Relaxed structures: In0.875Ga0.125As0.4375P0.5625/In0.875Ga0.125P on In0.25Ga0.75As(001)

Each layer is strained to the substrate's lattice, and an alloy is one quasirandom cell.

Bulk In0.875Ga0.125As0.4375P0.5625, strained in its (001) plane (7 As, 2 Ga, 14 In and 9 P atoms), relaxed in r2SCAN+rVV10:
32
Lattice="8.1459 0 0 0 8.1459 0 0 0 12.1625" pbc="T T T"
In 4.063 4.099 0.722
In 4.099 8.123 0.679
In 8.116 8.079 0.726
In 0.013 4.145 0.768
P 6.09 8.119 2.231
P 2.066 4.096 2.281
P 6.083 4.103 2.253
As 2.052 8.134 2.259
In 6.082 2.023 3.73
In 2.062 2.067 3.796
In 2.111 6.09 3.844
In 6.041 6.126 3.779
As 8.131 2.045 5.332
As 8.128 6.102 5.305
As 4.085 1.942 5.433
P 4.099 6.203 5.409
In 4.098 4.133 6.868
In 8.121 4.09 6.918
Ga 4.1 8.077 6.866
In 8.123 8.128 6.905
P 5.997 8.123 8.294
P 6.094 4.083 8.39
As 2.143 8.033 8.384
As 2.052 4.18 8.478
In 6.042 2.014 9.813
In 2.094 2.011 9.905
Ga 2.056 6.127 9.949
In 6.094 6.122 9.867
P 0.08 6.114 11.294
P 3.996 6.102 11.319
P 4.1 2.046 11.414
As 8.114 2.038 11.388

Bulk In0.875Ga0.125P, strained in its (001) plane (2 Ga, 14 In and 16 P atoms), relaxed in r2SCAN+rVV10:
32
Lattice="8.1459 0 0 0 8.1459 0 0 0 11.8077" pbc="T T T"
Ga 4.095 4.092 0.706
In 8.131 4.093 0.709
In 4.09 8.127 0.708
In 8.128 8.122 0.708
P 2.14 4.088 2.091
P 6.01 4.074 2.119
P 6.11 0.001 2.213
P 2.036 8.139 2.184
In 2.056 2.061 3.659
In 6.092 2.06 3.665
In 2.054 6.09 3.654
In 6.091 6.087 3.659
P 8.145 6.099 5.137
P 4.084 2.037 5.194
P 8.136 2.046 5.166
P 4.073 6.109 5.166
In 4.095 4.091 6.672
In 8.122 4.09 6.666
In 4.093 8.128 6.677
In 8.121 8.127 6.673
P 2.044 0.001 8.148
P 2.036 4.073 8.119
P 6.108 4.172 8.213
P 6.094 8.042 8.241
In 2.06 2.054 9.624
In 6.089 2.051 9.622
In 2.055 6.092 9.624
Ga 6.09 6.087 9.627
P 8.046 6.107 10.98
P 0.002 2.034 11.07
P 4.17 6.013 11.07
P 4.075 2.137 11.159

A superlattice of the two layers (11 As, 5 Ga, 43 In and 37 P atoms), relaxed in r2SCAN:
96
Lattice="8.1459 0 0 0 8.1459 0 0 0 35.9552" pbc="T T T"
In 4.106 0.014 0.702
In 8.11 0.003 0.674
In 0.007 4.079 0.82
In 4.068 4.066 0.773
As 2.032 0.001 2.241
P 6.111 0.012 2.227
P 2.065 4.084 2.311
P 6.084 4.069 2.295
In 6.083 2.014 3.777
In 2.062 2.056 3.812
In 2.1 6.104 3.832
In 6.054 6.14 3.755
As 8.125 6.104 5.3
As 4.077 1.937 5.448
As 8.14 2.043 5.353
P 4.103 6.207 5.382
In 4.097 4.142 6.857
In 8.124 4.096 6.918
Ga 4.102 8.066 6.855
In 8.125 8.123 6.905
P 5.995 8.12 8.277
P 6.092 4.085 8.382
As 2.147 8.029 8.367
As 2.054 4.184 8.473
In 6.041 2.007 9.795
In 6.093 6.128 9.849
In 2.094 2.003 9.886
Ga 2.056 6.136 9.933
P 0.079 6.141 11.268
P 3.995 6.111 11.293
P 4.099 2.034 11.394
As 8.113 2.007 11.369
In 4.063 4.1 12.838
In 4.099 8.117 12.831
In 0.009 4.147 12.851
In 8.118 8.07 12.915
P 6.099 4.117 14.337
P 2.045 4.099 14.356
As 2.074 8.121 14.437
P 6.07 8.097 14.408
In 6.079 2.061 15.82
In 2.061 2.109 15.902
In 6.032 6.076 15.939
In 2.115 6.035 15.976
As 8.121 2.045 17.411
As 8.138 6.097 17.443
As 4.094 2.149 17.514
P 4.082 5.99 17.567
In 0.004 0.008 18.998
Ga 4.081 4.099 18.998
In 8.136 4.062 19.024
In 4.07 8.117 18.964
P 2.142 4.063 20.395
P 6.001 4.074 20.402
P 2.045 0.015 20.478
P 6.101 0.003 20.464
In 6.082 2.053 21.934
In 2.052 6.091 21.923
In 6.091 6.097 21.926
In 2.064 2.059 21.971
P 8.124 2.044 23.438
P 4.073 6.111 23.431
P 8.143 6.1 23.403
P 4.095 2.037 23.484
In 4.097 4.098 24.942
In 8.12 4.091 24.931
In 4.094 8.123 24.947
In 8.119 8.126 24.937
P 2.042 0.002 26.405
P 2.034 4.074 26.38
P 6.11 4.175 26.477
P 6.096 8.042 26.501
In 6.091 2.05 27.877
In 2.061 2.052 27.88
In 2.056 6.096 27.879
Ga 6.093 6.091 27.881
P 8.046 6.113 29.226
P 0.003 2.03 29.322
P 4.173 6.02 29.317
P 4.077 2.132 29.411
Ga 4.096 4.096 30.746
In 8.133 4.098 30.75
In 4.098 8.126 30.774
In 8.123 8.119 30.768
P 2.141 4.104 32.119
P 6.012 4.08 32.149
P 2.034 8.127 32.236
P 6.114 0 32.286
In 2.05 2.074 33.663
In 6.101 2.085 33.706
In 2.056 6.081 33.711
In 6.093 6.068 33.712
P 0.011 2.092 35.186
P 4.066 2.063 35.191
P 4.077 6.091 35.222
P 8.145 6.061 35.194
